Relaxed structures from a DFT study of the aqueous equilibrium [CrO2F3]⁻ + HF ⇌ [CrOF4(OH)]⁻

They can include metastable forms and fragments. Learned potentials proposed many of the starting structures.

A dissolved species (1 Cr, 4 F, 1 H and 2 O atoms, charge -1, singlet), relaxed in B3LYP-D4 in a continuum of water:
8
pbc="F F F"
Cr 0.107 0.27 -0.229
F 0.758 1.802 0.501
F -0.099 -0.308 1.633
F -1.517 1.043 0.007
F 1.807 -0.335 -0.051
O -0.564 -1.34 -0.504
O 0.224 0.612 -1.734
H -0.717 -1.743 0.377

A dissolved species (1 Cr, 4 F, 1 H and 2 O atoms, charge -1, singlet), relaxed in B3LYP-D4 in a continuum of water:
8
pbc="F F F"
Cr 0.053 0.19 0.172
F -1.51 1.053 -0.158
F 0.072 1.166 1.724
F 1.463 -0.694 0.901
F -1.021 -1.051 1.146
O 0.921 1.137 -0.697
O -0.203 -1.014 -1.119
H 0.224 -0.787 -1.969
